Relaxed point defects in BaSb2S4 (P21/c)

Each is one defect in a periodic cell, named by the atoms that it adds and removes. Nearby atoms may have rearranged, and its site needn't be the most stable one. Unless it was free, the lattice is the bulk crystal's, which may come from another functional.

S in place of one Ba atom (Ba15S65Sb32, charge -2), loosely relaxed in r2SCAN+rVV10:
112
Lattice="8.9771 -8.211 0.0348 8.9771 8.211 0.0348 -3.9754 0 20.1361" pbc="T T T"
Sb 3.168 2.809 0.249
Sb 8.112 -5.875 0.522
S 16.547 -1.203 0.521
S 7.498 -1.271 0.829
S 13.178 -1.167 0.811
Sb 8.107 2.433 0.847
S 3.924 -1.708 1.239
S 9.774 -4.311 1.45
S 6.123 3.762 1.62
S 9.846 4.076 1.569
S 6.147 -4.569 1.734
S 12.008 -2.341 1.973
Sb 5.375 0.001 2.369
Sb 1.323 -0.259 2.514
Sb 14.509 0.273 2.477
Sb 10.261 -0.269 2.553
S 8.465 -6.909 3.069
S 3.161 1.259 3.099
S 12.21 1.251 3.117
S 8.261 1.445 3.167
Ba 3.512 -3.765 3.854
Ba 8.106 -3.726 4.116
Ba 7.849 4.524 4.133
S 14.654 -1.217 4.323
S 5.678 -1.274 4.417
S 1.264 -1.491 4.654
S 10.058 -1.321 4.71
S 5.705 -5.574 5.496
S 5.634 2.672 5.596
S 10.252 2.832 5.758
S 10.174 -5.471 5.879
Ba 7.935 -7.835 6.034
Ba 7.891 0.494 6.103
Ba 12.403 0.24 6.199
Ba 3.42 0.412 6.231
S 3.803 -2.868 7.034
S 7.528 -2.796 7.088
S 7.544 5.425 7.101
S 12.769 -2.818 7.317
Sb 5.688 -4.356 7.627
Sb 5.671 3.869 7.688
Sb 10.575 4.061 7.819
Sb 10.519 -4.182 7.877
S 0.819 -0.471 8.428
S 9.805 -0.517 8.427
S 6.097 -0.103 8.667
S 15.07 -0.07 8.686
S 12.048 2.342 8.887
S 3.052 2.369 8.965
S 8.524 2.791 9.396
S 8.529 -5.366 9.518
Sb 7.791 -1.73 9.517
Sb 7.794 6.523 9.494
Sb 3.819 -1.3 10.032
Sb 12.787 -1.306 10.021
Sb 10.17 1.221 10.21
Sb 1.169 1.24 10.263
Sb 6.215 1.637 10.723
Sb 6.16 -6.568 10.782
S 5.436 -2.889 10.867
S 5.425 5.376 10.943
S 10.911 -2.466 11.339
S 1.93 -2.446 11.332
S -1.123 0.01 11.603
S 7.88 0.003 11.623
S 4.159 0.43 11.822
S 13.12 0.459 11.877
Sb 3.436 -4.131 12.407
Sb 3.485 4.1 12.384
Sb 8.303 -3.931 12.62
Sb 8.293 4.288 12.59
S 6.417 2.763 13.149
S 6.424 -5.45 13.185
S 1.197 2.81 13.189
S 10.169 2.81 13.198
Ba 1.544 -0.368 13.968
Ba 10.538 -0.389 13.963
Ba 6.022 -0.474 14.188
Ba 6.016 7.739 14.183
S 3.729 -2.866 14.463
S 3.737 5.337 14.463
S 8.285 5.521 14.714
S 8.287 -2.696 14.758
S 12.716 1.428 15.543
S 3.743 1.417 15.582
S -0.69 1.247 15.84
S 8.285 1.251 15.761
Ba 6.016 3.626 16.142
Ba 6 -4.572 16.165
Ba 1.492 3.712 16.326
Ba 10.473 3.727 16.358
S 5.593 -1.369 17.146
S 1.833 -1.289 17.093
S 10.84 -1.285 17.092
S 5.617 6.898 17.154
Sb 3.738 0.158 17.713
Sb 12.696 0.202 17.693
Sb 8.45 0.004 17.848
Sb -0.393 0.005 17.921
S 7.95 4.584 18.411
S 7.868 -3.7 18.56
S 4.111 -4.119 18.668
S 4.193 4.147 18.676
S 10.068 1.637 18.911
S 1.097 1.677 19.006
S 6.564 1.315 19.168
S -2.425 1.219 19.452
Sb 5.818 5.827 19.602
Sb 5.845 -2.538 19.702
Sb 2.044 5.356 19.782
Sb 1.865 -2.81 20.114
Sb 8.192 2.829 20.141

S in place of one Ba atom (Ba15S65Sb32, charge -4), relaxed in r2SCAN+rVV10:
112
Lattice="8.9771 -8.211 0.0348 8.9771 8.211 0.0348 -3.9754 0 20.1361" pbc="T T T"
Sb 5.82 -2.977 0.194
Sb 8.306 -6.119 0.407
S 16.449 -1.191 0.419
Sb 8.129 2.572 0.581
S 12.985 -1.326 0.78
S 7.43 -1.323 1.014
S 3.93 -1.614 1.215
S 9.643 -4.272 1.396
S 9.838 4.105 1.519
S 6.174 3.779 1.59
Sb 12.103 -4.997 1.683
S 6.007 -4.569 2
Sb 5.567 -0.041 2.302
Sb 14.348 0.165 2.264
Sb 1.24 -0.379 2.445
Sb 10.211 -0.273 2.647
S 8.416 -6.996 2.98
S 12.147 1.274 3.072
S 8.372 1.354 3.063
S 3.038 1.099 3.208
S 12.246 -3.515 3.418
Ba 3.536 -3.71 3.817
Ba 8.221 -3.718 4.086
Ba 7.839 4.549 4.073
S 14.702 -1.126 4.279
S 5.725 -1.244 4.418
S 1.241 -1.533 4.72
S 10.057 -1.239 4.856
S 5.732 -5.54 5.509
S 5.649 2.658 5.561
S 10.267 2.837 5.732
S 10.143 -5.529 5.919
Ba 7.944 -7.845 5.952
Ba 12.468 0.272 6.142
Ba 7.891 0.543 6.084
Ba 3.415 0.372 6.253
S 3.829 -2.866 7.051
S 7.546 -2.789 7.088
S 7.533 5.411 7.062
S 12.761 -2.824 7.273
Sb 5.719 -4.364 7.635
Sb 5.661 3.856 7.647
Sb 10.587 4.085 7.77
Sb 10.515 -4.188 7.853
S 0.807 -0.455 8.394
S 9.802 -0.473 8.418
S 6.107 -0.081 8.645
S 15.086 -0.058 8.634
S 12.038 2.369 8.88
S 3.057 2.377 8.966
S 8.526 2.819 9.397
Sb 7.788 6.512 9.439
S 8.525 -5.358 9.522
Sb 7.807 -1.71 9.478
Sb 3.83 -1.259 10.015
Sb 12.799 -1.298 9.95
Sb 1.162 1.238 10.243
Sb 10.167 1.251 10.215
Sb 6.224 1.667 10.712
Sb 6.166 -6.571 10.761
S 5.431 -2.858 10.844
S 5.427 5.363 10.846
S 1.929 -2.415 11.291
S 10.917 -2.433 11.295
S -1.13 -0.002 11.579
S 7.881 0.034 11.612
S 13.141 0.43 11.848
S 4.159 0.459 11.821
Sb 3.481 4.124 12.348
Sb 3.43 -4.104 12.365
Sb 8.326 -3.907 12.55
Sb 8.284 4.337 12.559
S 6.445 -5.432 13.135
S 1.208 2.832 13.149
S 6.407 2.811 13.119
S 10.158 2.849 13.153
Ba 10.547 -0.358 13.938
Ba 1.548 -0.332 13.973
Ba 6.035 -0.426 14.179
Ba 6.038 7.783 14.194
S 3.73 -2.836 14.408
S 3.76 5.358 14.416
S 8.306 -2.66 14.666
S 8.293 5.551 14.682
S 12.728 1.459 15.47
S 3.723 1.437 15.622
S 8.298 1.263 15.732
S -0.663 1.255 15.83
Ba 6.048 -4.52 16.103
Ba 6.042 3.614 16.169
Ba 10.488 3.745 16.357
Ba 1.485 3.751 16.367
S 5.556 -1.363 17.042
S 10.812 -1.254 17.023
S 1.8 -1.308 17.068
S 5.539 6.883 17.093
Sb 12.663 0.232 17.632
Sb 3.638 0.211 17.768
Sb 8.476 0.034 17.859
Sb -0.181 0.141 17.98
S 7.992 4.694 18.326
S 4.137 -4.177 18.535
S 7.876 -3.816 18.506
S 4.175 4.166 18.607
S 1.388 1.743 18.852
S 10.079 1.693 18.852
S 6.56 1.393 19.097
Sb 5.958 -2.615 19.318
Sb 5.706 5.977 19.55
Sb 10.721 -2.767 19.854
S -2.628 0.876 19.865
Sb 8.183 2.943 20.034

S in place of one Ba atom (Ba15S65Sb32, charge +1, atomic moments summing to 0.7 μB), loosely relaxed in r2SCAN+rVV10:
112
Lattice="8.9771 -8.211 0.0348 8.9771 8.211 0.0348 -3.9754 0 20.1361" pbc="T T T"
Sb 12.092 2.889 0.093
Sb 3.123 2.84 0.252
Sb 8.19 -5.794 0.586
Sb 8.047 2.486 0.642
S 7.438 -1.262 0.749
S 16.374 -1.151 0.663
S 12.877 -1.542 1.078
S 3.905 -1.718 1.228
S 9.838 -4.173 1.467
S 9.788 4.088 1.496
S 6.157 -4.582 1.739
S 6.087 3.708 1.66
Sb 14.342 0.091 2.22
Sb 5.347 0.006 2.325
Sb 1.294 -0.253 2.431
Sb 10.216 -0.173 2.545
S 8.429 -6.885 2.988
S 12.147 1.339 3.026
S 3.131 1.252 3.051
S 8.365 1.395 3.077
Ba 3.526 -3.727 3.854
Ba 8.121 -3.656 4.066
Ba 7.864 4.577 4.074
S 14.698 -1.052 4.294
S 5.689 -1.248 4.39
S 1.214 -1.48 4.584
S 10.213 -1.332 4.684
S 4.62 4.275 4.952
S 5.735 -5.513 5.449
S 5.571 2.537 5.516
S 10.245 2.858 5.739
S 10.146 -5.484 5.787
Ba 7.936 -7.786 5.969
Ba 7.977 0.439 6.031
Ba 12.439 0.374 6.141
Ba 3.357 0.298 6.186
S 12.983 -3.073 6.797
S 3.833 -2.851 7.039
S 7.617 -2.789 7.07
S 7.59 5.372 7.12
Sb 5.728 -4.33 7.583
Sb 10.385 -4.223 7.784
Sb 10.576 4.074 7.81
Sb 5.884 3.893 8.041
S 9.829 -0.463 8.429
S 0.873 -0.404 8.354
S 6.114 -0.065 8.617
S 15.144 -0.048 8.623
S 3.086 2.404 8.815
S 12.065 2.368 8.888
S 8.607 -5.317 9.383
S 8.544 2.868 9.367
Sb 7.79 -1.678 9.497
Sb 7.913 6.589 9.499
Sb 12.781 -1.357 9.844
Sb 3.844 -1.303 9.978
Sb 1.275 1.292 10.169
Sb 10.166 1.277 10.202
S 5.464 5.131 10.323
Sb 6.174 -6.582 10.667
S 5.45 -2.876 10.842
Sb 6.19 1.618 10.786
S 1.935 -2.42 11.287
S 10.95 -2.409 11.27
S 7.887 0.016 11.629
S -1.093 0.062 11.551
S 13.202 0.259 11.693
S 4.154 0.448 11.793
Sb 3.423 -4.098 12.389
Sb 3.305 4.063 12.438
Sb 8.221 -3.883 12.603
Sb 8.282 4.314 12.604
S 6.404 -5.461 13.138
S 6.405 2.784 13.146
S 10.162 2.847 13.197
S 1.171 2.852 13.184
Ba 1.548 -0.378 13.968
Ba 10.482 -0.35 13.995
Ba 6.002 -0.42 14.206
Ba 6.039 7.814 14.218
S 3.72 -2.843 14.444
S 3.699 5.374 14.432
S 8.244 -2.682 14.729
S 8.25 5.551 14.722
S 12.69 1.443 15.532
S 3.683 1.449 15.575
S -0.695 1.282 15.819
S 8.248 1.282 15.825
Ba 5.967 -4.543 16.134
Ba 5.968 3.642 16.144
Ba 10.436 3.749 16.359
Ba 1.459 3.766 16.41
S 1.783 -1.272 17.102
S 5.538 -1.319 17.138
S 10.773 -1.236 17.119
S 5.542 6.898 17.138
Sb 3.677 0.209 17.715
Sb 12.647 0.23 17.689
Sb -0.398 0.037 17.899
Sb 8.468 0.05 17.929
S 7.815 -3.686 18.532
S 7.817 4.672 18.481
S 4.102 -4.058 18.648
S 4.092 4.154 18.646
S 1.062 1.689 19.012
S 10.024 1.733 18.968
S 6.525 1.335 19.296
S -2.452 1.206 19.508
Sb 5.783 -2.446 19.588
Sb 5.711 5.792 19.558
Sb 10.728 -2.748 20.012
Sb 1.838 -2.848 20.085

S in place of one Ba atom (Ba15S65Sb32, charge -1, atomic moments summing to 0.7 μB), loosely relaxed in r2SCAN+rVV10:
112
Lattice="8.9771 -8.211 0.0348 8.9771 8.211 0.0348 -3.9754 0 20.1361" pbc="T T T"
Sb 12.179 2.792 0.084
Sb 3.173 2.802 0.223
Sb 8.116 -5.861 0.512
S 16.527 -1.199 0.612
S 13.2 -1.072 0.785
Sb 8.114 2.434 0.77
S 7.518 -1.251 0.879
S 3.927 -1.72 1.26
S 9.784 -4.305 1.442
S 6.139 3.725 1.622
S 9.855 4.049 1.557
S 6.153 -4.568 1.719
S 11.892 -2.179 1.807
Sb 5.351 0.002 2.388
Sb 1.315 -0.258 2.518
Sb 14.577 0.273 2.52
Sb 10.239 -0.161 2.666
S 8.446 -6.909 3.072
S 3.148 1.268 3.096
S 12.22 1.28 3.134
S 8.264 1.404 3.142
Ba 3.52 -3.738 3.902
Ba 8.107 -3.72 4.116
Ba 7.866 4.54 4.13
S 14.648 -1.235 4.339
S 5.675 -1.26 4.436
S 1.262 -1.477 4.658
S 10.077 -1.308 4.752
S 5.706 -5.57 5.489
S 5.654 2.669 5.558
S 10.247 2.832 5.762
S 10.178 -5.461 5.87
Ba 7.945 -7.816 6.062
Ba 3.42 0.426 6.244
Ba 7.893 0.508 6.154
Ba 12.422 0.267 6.259
S 3.798 -2.86 7.053
S 7.529 -2.793 7.086
S 7.551 5.426 7.092
S 12.768 -2.821 7.285
Sb 5.685 -4.347 7.626
Sb 5.672 3.875 7.656
Sb 10.55 4.062 7.833
Sb 10.524 -4.18 7.874
S 0.825 -0.48 8.43
S 9.816 -0.529 8.438
S 6.085 -0.114 8.671
S 15.067 -0.078 8.682
S 12.043 2.355 8.898
S 3.057 2.373 8.965
S 8.523 2.78 9.368
S 8.526 -5.373 9.503
Sb 7.789 -1.734 9.523
Sb 7.796 6.522 9.496
Sb 3.811 -1.31 10.024
Sb 12.787 -1.314 10.024
Sb 10.167 1.22 10.211
Sb 1.171 1.241 10.257
Sb 6.2 1.626 10.716
Sb 6.159 -6.575 10.771
S 5.433 -2.897 10.86
S 5.424 5.362 10.939
S 1.924 -2.462 11.319
S 10.908 -2.472 11.334
S -1.123 0.004 11.593
S 7.878 0.002 11.616
S 4.154 0.425 11.812
S 13.115 0.452 11.869
Sb 3.44 -4.138 12.393
Sb 3.486 4.098 12.373
Sb 8.298 -3.939 12.606
Sb 8.291 4.272 12.589
S 6.413 2.751 13.146
S 6.422 -5.462 13.176
S 1.193 2.802 13.167
S 10.17 2.797 13.194
Ba 1.544 -0.378 13.944
Ba 10.531 -0.399 13.955
Ba 6.019 -0.482 14.17
Ba 6.016 7.726 14.166
S 3.729 -2.876 14.453
S 3.728 5.337 14.461
S 8.284 -2.698 14.745
S 8.281 5.512 14.714
S 3.744 1.416 15.573
S 12.718 1.4 15.557
S -0.699 1.234 15.822
S 8.269 1.26 15.778
Ba 5.997 -4.572 16.144
Ba 5.995 3.644 16.104
Ba 1.472 3.697 16.277
Ba 10.471 3.726 16.327
S 5.599 -1.373 17.134
S 1.837 -1.292 17.077
S 10.848 -1.302 17.127
S 5.628 6.874 17.167
Sb 3.74 0.153 17.693
Sb 12.711 0.195 17.705
Sb 8.477 -0.001 17.846
Sb -0.385 0.007 17.902
S 7.885 4.535 18.465
S 7.862 -3.685 18.552
S 4.085 -4.127 18.653
S 4.179 4.151 18.691
S 10.064 1.663 18.904
S 1.104 1.687 18.983
S 6.582 1.219 19.331
S -2.414 1.217 19.436
Sb 5.867 5.818 19.611
Sb 5.834 -2.54 19.663
Sb 2.086 5.351 19.798
Sb 1.893 -2.79 20.122

S in place of one Ba atom (Ba15S65Sb32, charge -3, atomic moments summing to 0.6 μB), loosely relaxed in r2SCAN+rVV10:
112
Lattice="8.9771 -8.211 0.0348 8.9771 8.211 0.0348 -3.9754 0 20.1361" pbc="T T T"
Sb 5.797 -2.917 0.151
Sb 8.212 -6.117 0.42
S 16.536 -1.217 0.48
Sb 8.14 2.492 0.691
S 13.116 -1.296 0.797
Sb 11.964 -5.093 0.88
S 7.421 -1.3 0.968
S 3.9 -1.609 1.246
S 9.622 -4.321 1.417
S 9.852 4.093 1.536
S 6.16 3.746 1.618
S 6.012 -4.561 1.928
Sb 5.437 0.038 2.337
Sb 14.424 0.194 2.337
S 12.125 -3.078 2.474
Sb 1.332 -0.278 2.493
Sb 10.25 -0.339 2.605
S 8.441 -6.962 3.01
S 12.174 1.223 3.084
S 3.109 1.285 3.149
S 8.41 1.354 3.08
Ba 3.533 -3.736 3.826
Ba 8.111 -3.705 4.102
Ba 7.878 4.552 4.083
S 14.683 -1.177 4.297
S 5.68 -1.221 4.411
S 1.283 -1.493 4.694
S 10.063 -1.301 4.812
S 5.713 -5.557 5.517
S 5.665 2.682 5.536
S 10.267 2.839 5.738
S 10.154 -5.483 5.88
Ba 7.942 -7.841 5.97
Ba 7.894 0.521 6.071
Ba 12.445 0.251 6.168
Ba 3.427 0.414 6.212
S 3.82 -2.861 7.043
S 7.533 -2.788 7.086
S 7.554 5.429 7.066
S 12.779 -2.822 7.284
Sb 5.702 -4.356 7.641
Sb 5.683 3.868 7.635
Sb 10.589 4.08 7.786
Sb 10.514 -4.176 7.851
S 9.807 -0.486 8.411
S 0.818 -0.45 8.397
S 6.106 -0.08 8.65
S 15.086 -0.056 8.652
S 3.056 2.374 8.938
S 12.043 2.356 8.875
S 8.53 2.811 9.396
S 8.54 -5.35 9.511
Sb 7.802 -1.705 9.495
Sb 7.802 6.528 9.457
Sb 3.831 -1.274 10.026
Sb 12.797 -1.306 9.974
Sb 1.175 1.248 10.242
Sb 10.172 1.238 10.205
Sb 6.229 1.661 10.717
Sb 6.168 -6.573 10.77
S 5.442 -2.864 10.859
S 5.431 5.37 10.886
S 1.933 -2.427 11.314
S 10.92 -2.446 11.313
S -1.116 0.005 11.586
S 7.878 0.016 11.621
S 4.172 0.446 11.826
S 13.138 0.441 11.853
Sb 3.436 -4.112 12.393
Sb 3.49 4.113 12.358
Sb 8.314 -3.924 12.612
Sb 8.293 4.309 12.576
S 6.42 2.781 13.14
S 6.431 -5.445 13.168
S 1.213 2.822 13.171
S 10.171 2.83 13.182
Ba 10.543 -0.376 13.952
Ba 1.55 -0.347 13.961
Ba 6.027 -0.456 14.198
Ba 6.031 7.763 14.19
S 3.736 -2.855 14.448
S 3.756 5.345 14.432
S 8.29 -2.687 14.747
S 8.293 5.538 14.695
S 12.727 1.443 15.515
S 3.732 1.411 15.634
S 8.292 1.238 15.756
S -0.663 1.251 15.839
Ba 6.031 -4.562 16.171
Ba 6.033 3.619 16.164
Ba 1.505 3.723 16.367
Ba 10.474 3.734 16.361
S 5.546 -1.381 17.126
S 1.799 -1.296 17.076
S 10.82 -1.279 17.051
S 5.58 6.879 17.114
Sb 12.689 0.194 17.665
Sb 3.649 0.206 17.788
Sb 8.497 0.004 17.869
Sb -0.217 0.103 17.969
S 7.982 4.634 18.37
S 4.089 -4.151 18.603
S 7.803 -3.751 18.708
S 4.215 4.149 18.651
S 10.078 1.669 18.869
S 1.275 1.753 18.906
S 6.564 1.326 19.154
Sb 5.77 -2.523 19.496
Sb 5.788 5.894 19.567
S -2.61 1.069 19.775
Sb 10.89 -2.807 19.861
Sb 8.187 2.874 20.092

S in place of one Ba atom (Ba15S65Sb32, charge +3, atomic moments summing to 0.7 μB), loosely relaxed in r2SCAN+rVV10:
112
Lattice="8.9771 -8.211 0.0348 8.9771 8.211 0.0348 -3.9754 0 20.1361" pbc="T T T"
Sb 3.165 2.796 0.122
Sb 12.038 2.846 0.231
Sb 8.222 -5.721 0.473
S 16.393 -1.196 0.719
Sb 8.154 2.428 0.668
S 7.388 -1.262 0.816
S 3.877 -1.645 1.204
S 12.943 -1.7 1.321
S 9.818 4.079 1.523
S 9.831 -4.251 1.609
S 6.137 -4.591 1.692
S 6.15 3.688 1.772
Sb 14.363 0.206 1.908
Sb 5.462 -0.02 2.32
Sb 1.397 -0.317 2.503
Sb 10.243 -0.225 2.492
S 12.162 1.274 2.999
S 3.158 1.27 3.057
S 8.411 1.339 3.085
S 8.301 -7.06 3.405
Ba 3.551 -3.761 3.819
Ba 12.431 -3.826 3.932
Ba 7.96 -3.681 4.152
S 14.896 -1.008 4.212
Ba 8.056 4.545 4.153
S 5.689 -1.253 4.382
S 1.414 -1.577 4.532
S 10.281 -1.41 4.635
S 16.427 0.173 4.965
S 5.622 -5.438 5.477
S 5.703 2.718 5.522
S 10.255 -5.327 5.736
S 10.244 2.88 5.787
Ba 7.931 0.442 6.07
Ba 3.338 0.37 6.19
Ba 12.395 0.467 6.23
S 3.788 -2.791 7.074
S 12.751 -2.826 7.067
S 7.559 -2.732 7.089
S 7.438 5.411 7.185
Sb 5.705 -4.294 7.61
Sb 5.563 3.825 7.718
Sb 10.53 -4.127 7.791
Sb 10.602 4.131 7.859
S 0.618 -0.532 8.36
S 9.832 -0.413 8.444
S 14.897 0.369 8.363
S 6.107 -0.046 8.675
S 2.988 2.322 8.855
S 12.05 2.444 8.943
Sb 7.392 6.929 9.123
Sb 7.815 -1.664 9.509
S 8.518 2.926 9.475
S 8.495 -5.308 9.598
Sb 12.792 -1.153 9.947
Sb 3.876 -1.241 10.07
Sb 1.1 1.191 10.181
Sb 10.138 1.314 10.258
S 5.731 5.489 10.417
Sb 6.139 -6.339 10.669
Sb 6.244 1.687 10.772
S 5.502 -2.809 10.933
S 11.018 -2.425 11.248
S 1.971 -2.449 11.336
S -1.267 -0.05 11.305
S 7.913 0.046 11.633
S 13.166 0.432 11.824
S 4.184 0.487 11.866
Sb 3.454 -4.115 12.424
Sb 3.428 4.093 12.386
Sb 8.402 -3.871 12.553
Sb 8.352 4.324 12.612
S 6.669 -5.545 13.101
S 1.341 2.819 13.112
S 6.499 2.773 13.172
S 10.22 2.834 13.232
Ba 1.66 -0.436 13.974
Ba 10.551 -0.361 13.962
Ba 6.077 -0.487 14.2
Ba 6.07 7.731 14.151
S 3.757 5.339 14.436
S 3.792 -2.899 14.511
S 8.337 -2.732 14.732
S 8.325 5.547 14.757
S 3.785 1.385 15.62
S 12.738 1.406 15.576
S -0.612 1.233 15.75
S 8.322 1.241 15.924
Ba 6.057 -4.636 16.111
Ba 6.015 3.637 16.121
Ba 1.547 3.726 16.321
Ba 10.475 3.707 16.372
S 1.837 -1.299 17.144
S 10.796 -1.276 17.143
S 5.573 6.863 17.115
S 5.538 -1.416 17.221
Sb 12.7 0.189 17.712
Sb -0.373 -0.005 17.829
Sb 3.705 0.194 17.758
Sb 8.578 -0.046 17.962
S 7.846 -3.612 18.537
S 7.853 4.544 18.499
S 4.147 -4.106 18.704
S 4.124 4.155 18.689
S 1.082 1.689 18.96
S 10.023 1.577 19.21
S 6.517 -6.903 19.338
S 6.496 1.237 19.489
Sb 5.832 5.785 19.512
Sb 5.859 -2.42 19.577
Sb 10.849 -2.87 20.08
Sb 1.776 -2.825 20.095

S in place of one Sb atom (Ba16S65Sb31, charge +1), relaxed in r2SCAN+rVV10:
112
Lattice="8.9771 -8.211 0.0348 8.9771 8.211 0.0348 -3.9754 0 20.1361" pbc="T T T"
Sb 3.163 2.808 0.124
Sb 12.136 2.821 0.151
Sb 8.172 -5.794 0.627
Sb 8.177 2.428 0.646
S 7.439 -1.281 0.809
S 16.412 -1.254 0.817
S 3.923 -1.685 1.217
S 12.897 -1.674 1.244
S 9.85 -4.167 1.516
S 9.85 4.055 1.536
S 6.117 -4.601 1.709
S 6.137 3.639 1.73
Sb 5.453 -0.019 2.29
Sb 14.402 -0.007 2.348
Sb 1.296 -0.202 2.494
Sb 10.275 -0.202 2.522
S 8.403 -6.883 3.07
S 3.19 1.266 3.062
S 8.412 1.327 3.082
S 12.158 1.266 3.129
Ba 3.519 -3.747 3.842
Ba 12.527 -3.736 3.835
Ba 7.985 -3.64 4.04
Ba 8.009 4.567 4.098
S 5.724 -1.272 4.364
S 14.679 -1.263 4.419
S 1.291 -1.424 4.641
S 10.269 -1.45 4.653
S 5.733 2.669 5.439
S 5.705 -5.543 5.482
S 10.298 -5.339 5.656
S 10.251 2.851 5.776
Ba 7.96 -7.773 6.033
Ba 7.986 0.43 6.043
Ba 3.535 0.353 6.157
Ba 12.432 0.37 6.257
S 3.821 -2.825 6.998
S 12.784 -2.859 7.089
S 7.619 -2.824 7.074
S 7.535 5.419 7.114
Sb 5.678 -4.303 7.596
Sb 10.463 -3.997 7.643
Sb 5.723 3.853 7.579
Sb 10.5 4.124 7.827
S 9.852 -0.462 8.437
S 1.052 -0.249 8.368
S 6.126 -0.042 8.606
S 15.1 -0.016 8.68
S 2.908 2.468 8.911
S 12.047 2.464 8.915
S 8.629 -5.545 9.02
S 8.546 2.869 9.328
Sb 7.781 -1.642 9.53
S 1.167 1.426 9.553
Sb 7.639 6.538 9.713
Sb 3.832 -1.274 10.017
Sb 12.813 -1.285 9.98
Sb 10.174 1.309 10.202
Sb 6.165 1.688 10.742
S 5.555 5.37 10.731
Sb 6.177 -6.547 10.786
S 5.48 -2.804 10.925
S 1.943 -2.422 11.292
S 10.945 -2.406 11.311
S -1.081 0.083 11.59
S 7.864 0.066 11.591
S 4.087 0.531 11.756
S 13.162 0.455 11.796
Sb 3.436 -4.09 12.397
Sb 3.306 4.066 12.464
Sb 8.271 -3.935 12.609
Sb 8.295 4.292 12.62
S 6.44 -5.469 13.208
S 1.21 2.815 13.205
S 6.432 2.754 13.153
S 10.186 2.838 13.205
Ba 1.536 -0.375 13.933
Ba 10.498 -0.349 14.007
Ba 5.981 -0.451 14.147
Ba 6.023 7.765 14.201
S 3.712 -2.848 14.463
S 3.681 5.361 14.477
S 8.251 -2.687 14.697
S 8.262 5.524 14.734
S 3.713 1.428 15.571
S 12.694 1.426 15.6
S 8.257 1.249 15.846
S -0.697 1.256 15.819
Ba 5.966 3.643 16.141
Ba 5.961 -4.564 16.16
Ba 1.472 3.736 16.392
Ba 10.449 3.737 16.38
S 1.816 -1.277 17.084
S 5.575 -1.346 17.13
S 10.781 -1.269 17.135
S 5.561 6.862 17.146
Sb 3.71 0.182 17.692
Sb 12.678 0.189 17.732
Sb -0.407 -0.011 17.878
Sb 8.545 0.002 17.918
S 7.847 -3.652 18.501
S 7.842 4.567 18.5
S 4.122 -4.06 18.693
S 4.13 4.149 18.701
S 1.086 1.655 18.993
S 10.051 1.677 19.002
S -2.438 1.238 19.416
S 6.532 1.247 19.45
Sb 5.814 -2.445 19.573
Sb 5.811 5.776 19.584
Sb 1.83 -2.84 20.079
Sb 10.815 -2.833 20.113

Ba in place of one S atom (Ba17S63Sb32, charge +2), loosely relaxed in r2SCAN+rVV10:
112
Lattice="8.9771 -8.211 0.0348 8.9771 8.211 0.0348 -3.9754 0 20.1361" pbc="T T T"
Sb 5.753 5.246 0.094
Sb 12.224 2.598 0.187
Sb 7.762 -5.627 0.717
S 7.383 -1.174 0.701
Sb 8.141 2.243 0.737
S 7.49 6.793 1.04
S 3.806 -1.519 1.153
S 9.823 -4.397 1.394
S 12.938 -1.754 1.391
S 9.923 3.859 1.568
S 5.989 -4.345 1.751
S 6.216 3.508 1.837
Sb 14.513 -0.073 2.41
Sb 5.373 0.053 2.396
Sb 10.335 -0.262 2.577
Sb 1.237 -0.08 2.879
S 12.184 1.242 3.142
S 8.438 1.271 3.115
S 8.28 -6.798 3.225
S 3.201 1.342 3.23
Ba 3.484 -3.747 3.977
Ba 12.557 -3.726 4.023
Ba 8.057 -3.645 4.127
Ba 8.015 4.59 4.136
S 5.663 -1.288 4.371
S 14.736 -1.236 4.515
S 10.292 -1.451 4.719
S 1.259 -1.407 4.854
S 5.695 -5.49 5.495
S 5.756 2.688 5.539
S 10.297 -5.342 5.81
S 10.259 2.86 5.793
Ba 7.978 0.453 6.089
Ba 7.962 -7.644 6.214
Ba 12.457 0.379 6.323
Ba 3.512 0.414 6.388
S 3.794 -2.801 7.065
S 12.817 -2.818 7.13
S 7.56 -2.749 7.062
S 7.59 5.455 7.102
Sb 5.685 -4.267 7.632
Sb 5.734 3.924 7.674
Sb 10.533 -4.083 7.882
Sb 10.516 4.108 7.876
S 0.889 -0.486 8.422
S 9.838 -0.463 8.434
S 6.116 -0.041 8.613
S 15.083 -0.072 8.674
S 12.045 2.441 8.952
S 3.071 2.477 8.96
S 8.528 -5.391 9.283
S 8.533 2.851 9.36
Sb 7.801 -1.663 9.497
Sb 7.828 6.543 9.52
Sb 3.822 -1.272 9.98
Sb 12.792 -1.258 9.973
Sb 1.179 1.296 10.194
Sb 10.163 1.285 10.218
Sb 6.155 -6.551 10.685
Sb 6.184 1.684 10.684
S 5.439 5.382 10.817
S 5.439 -2.832 10.869
S 1.919 -2.438 11.22
S 10.919 -2.442 11.233
S -1.118 0.067 11.554
S 7.855 0.058 11.576
S 4.129 0.493 11.757
S 13.121 0.469 11.798
Sb 3.417 -4.094 12.334
Sb 3.5 4.132 12.269
Sb 8.263 -3.914 12.48
Sb 8.265 4.333 12.557
S 1.197 2.848 13.007
S 6.418 -5.451 13.101
S 6.41 2.791 13.113
S 10.139 2.849 13.141
Ba 10.471 -0.35 13.806
Ba 1.534 -0.339 13.789
Ba 5.989 -0.453 14.091
Ba 6.014 7.769 14.128
S 3.746 5.412 14.34
S 3.637 -2.811 14.404
S 8.243 -2.655 14.594
S 8.28 5.57 14.696
S 3.755 1.428 15.494
S 12.643 1.439 15.472
S -0.641 1.357 15.702
S 8.207 1.256 15.81
Ba 5.887 -4.462 15.935
Ba 5.966 3.727 16.039
Ba 1.508 3.82 16.038
Ba 10.39 3.702 16.26
S 10.733 -1.335 16.958
S 5.551 -1.401 17.107
S 1.841 -1.229 17.071
S 5.612 6.953 17.161
Sb 12.548 0.131 17.513
Sb 3.816 0.257 17.629
Sb 8.499 -0.061 17.823
Sb -0.052 0.315 17.773
S 7.753 -3.615 18.288
S 7.863 4.395 18.536
S 4.035 -4.18 18.647
S 1.439 2.017 18.716
S 4.119 3.981 18.68
S 10.098 1.574 18.925
Sb 5.758 -2.56 19.542
S 6.579 1.069 19.494
Ba -2.869 0.404 19.719
Sb 5.829 5.336 19.678
Sb 1.704 -2.616 19.969
Sb -0.548 2.962 20.003
